Relaxed point defects in ScCoGa5 (P4/mmm)

Each is one defect in a periodic cell, named by the atoms that it adds and removes. Nearby atoms may have rearranged, and its site needn't be the most stable one. Unless it was free, the lattice is the bulk crystal's, which may come from another functional.

One Sc vacancy (Co8Ga40Sc7), relaxed in r2SCAN:
55
Lattice="0 -8.1976 6.5681 -8.1976 0 6.5681 -16.3951 -16.3951 13.1362" pbc="T T T"
Co -4.099 -4.099 3.284
Co 0 -4.099 3.284
Co -4.099 0 3.284
Ga -2.043 -4.108 4.572
Ga -4.108 -2.043 4.572
Sc -8.198 -8.198 6.568
Sc -4.111 -8.198 6.568
Ga -1.983 -6.214 6.568
Ga -6.147 -6.147 6.568
Sc -8.198 -4.111 6.568
Sc -4.099 -4.099 6.568
Ga -6.214 -1.983 6.568
Ga -8.198 -10.252 8.593
Ga -4.089 -10.24 8.564
Ga -10.252 -8.198 8.593
Ga -6.143 -8.198 8.593
Ga -8.198 -6.143 8.593
Ga -10.24 -4.089 8.564
Co -8.198 -8.198 9.826
Co -12.296 -12.296 9.852
Co -8.198 -12.296 9.852
Co -12.296 -8.198 9.852
Ga -10.24 -12.287 11.14
Ga -6.155 -12.287 11.14
Ga -12.287 -10.24 11.14
Ga -12.287 -6.155 11.14
Ga -8.198 -10.181 11.205
Ga -10.181 -8.198 11.205
Ga -6.214 -8.198 11.205
Ga -8.198 -6.214 11.205
Sc -12.284 -16.395 13.136
Ga -14.412 -14.412 13.136
Ga -10.248 -14.344 13.136
Sc -16.395 -12.284 13.136
Sc -12.296 -12.296 13.136
Ga -14.344 -10.248 13.136
Ga -10.181 -10.181 13.136
Ga -16.395 -18.379 15.068
Ga -12.306 -18.438 15.132
Ga -18.379 -16.395 15.068
Ga -14.411 -16.395 15.068
Ga -16.395 -14.411 15.068
Ga -12.306 -14.352 15.132
Ga -18.438 -12.306 15.132
Ga -14.352 -12.306 15.132
Co -16.395 -16.395 16.446
Ga -14.352 -20.504 17.708
Ga -16.395 -18.45 17.679
Ga -18.45 -16.395 17.679
Ga -14.34 -16.395 17.679
Ga -20.504 -14.352 17.708
Ga -16.395 -14.34 17.679
Ga -18.446 -18.446 19.704
Ga -20.484 -22.55 21.7
Ga -22.55 -20.484 21.7

One Co vacancy (Co7Ga40Sc8), relaxed in r2SCAN:
55
Lattice="0 -8.1976 6.5681 -8.1976 0 6.5681 -16.3951 -16.3951 13.1362" pbc="T T T"
Co -4.099 -4.099 3.284
Ga -2.048 -4.081 4.574
Ga -4.081 -2.048 4.574
Sc -8.198 -8.198 6.601
Sc -4.099 -8.198 6.568
Ga -6.143 -6.143 6.575
Ga -2.054 -6.143 6.561
Sc -8.198 -4.099 6.568
Sc -4.099 -4.099 6.568
Ga -6.143 -2.054 6.561
Ga -8.198 -10.273 8.568
Ga -4.081 -10.245 8.562
Ga -10.273 -8.198 8.568
Ga -6.122 -8.198 8.568
Ga -8.198 -6.122 8.568
Ga -10.245 -4.081 8.562
Co -12.296 -12.296 9.852
Co -8.198 -8.198 9.852
Ga -10.245 -12.314 11.142
Ga -6.15 -12.314 11.142
Ga -8.198 -10.273 11.136
Ga -12.314 -10.245 11.142
Ga -10.273 -8.198 11.136
Ga -6.122 -8.198 11.136
Ga -12.314 -6.15 11.142
Ga -8.198 -6.122 11.136
Sc -12.296 -16.395 13.136
Ga -14.341 -14.341 13.129
Ga -10.252 -14.341 13.143
Sc -16.395 -12.296 13.136
Sc -12.296 -12.296 13.136
Ga -14.341 -10.252 13.143
Ga -10.252 -10.252 13.129
Sc -8.198 -8.198 13.103
Ga -16.395 -18.362 15.139
Ga -12.314 -18.443 15.13
Ga -18.362 -16.395 15.139
Ga -14.429 -16.395 15.139
Ga -16.395 -14.429 15.139
Ga -12.314 -14.348 15.13
Ga -18.443 -12.314 15.13
Ga -14.348 -12.314 15.13
Co -16.395 -20.426 16.42
Co -20.426 -16.395 16.42
Co -12.364 -16.395 16.42
Co -16.395 -12.364 16.42
Ga -14.348 -20.477 17.71
Ga -16.395 -18.362 17.702
Ga -18.362 -16.395 17.702
Ga -14.429 -16.395 17.702
Ga -16.395 -14.429 17.702
Ga -20.477 -14.348 17.71
Ga -18.449 -18.449 19.711
Ga -20.477 -22.545 21.698
Ga -22.545 -20.477 21.698

One Ga vacancy (Co8Ga39Sc8), relaxed in r2SCAN:
55
Lattice="0 -8.1976 6.5681 -8.1976 0 6.5681 -16.3951 -16.3951 13.1362" pbc="T T T"
Ga -2.049 -4.112 4.567
Ga -4.112 -2.049 4.567
Sc -8.198 -8.198 6.568
Sc -4.098 -8.198 6.568
Ga -6.148 -6.148 6.568
Sc -8.198 -4.098 6.568
Sc -4.098 -4.098 6.568
Ga -8.185 -10.247 8.569
Ga -4.112 -10.247 8.569
Ga -10.247 -8.185 8.569
Ga -6.148 -8.202 8.591
Ga -8.202 -6.148 8.591
Ga -10.247 -4.112 8.569
Co -12.299 -12.299 9.856
Co -8.195 -8.195 9.856
Ga -10.247 -12.309 11.135
Ga -6.148 -12.292 11.113
Ga -12.309 -10.247 11.135
Ga -8.185 -10.247 11.135
Ga -10.247 -8.185 11.135
Ga -12.292 -6.148 11.113
Ga -6.148 -8.115 11.191
Ga -8.115 -6.148 11.191
Ga -10.285 -14.346 13.136
Sc -12.259 -12.259 13.136
Ga -14.346 -10.285 13.136
Ga -10.247 -10.247 13.136
Sc -8.235 -8.235 13.136
Ga -16.382 -18.444 15.137
Ga -12.309 -18.444 15.137
Ga -18.444 -16.382 15.137
Ga -14.346 -16.312 15.081
Ga -16.312 -14.346 15.081
Ga -12.379 -14.346 15.081
Ga -14.346 -12.379 15.081
Ga -18.444 -12.309 15.137
Co -16.392 -20.497 16.424
Co -20.497 -16.392 16.424
Co -16.392 -16.392 16.416
Co -12.299 -16.392 16.416
Co -16.392 -12.299 16.416
Co -12.299 -12.299 16.416
Ga -16.382 -18.445 17.703
Ga -18.445 -16.382 17.703
Ga -14.346 -16.4 17.681
Ga -16.4 -14.346 17.681
Ga -14.346 -20.577 17.759
Ga -20.577 -14.346 17.759
Ga -18.406 -22.543 19.704
Sc -16.433 -20.456 19.704
Ga -22.543 -18.406 19.704
Ga -18.445 -18.445 19.704
Sc -20.456 -16.433 19.704
Ga -20.489 -22.543 21.727
Ga -22.543 -20.489 21.727
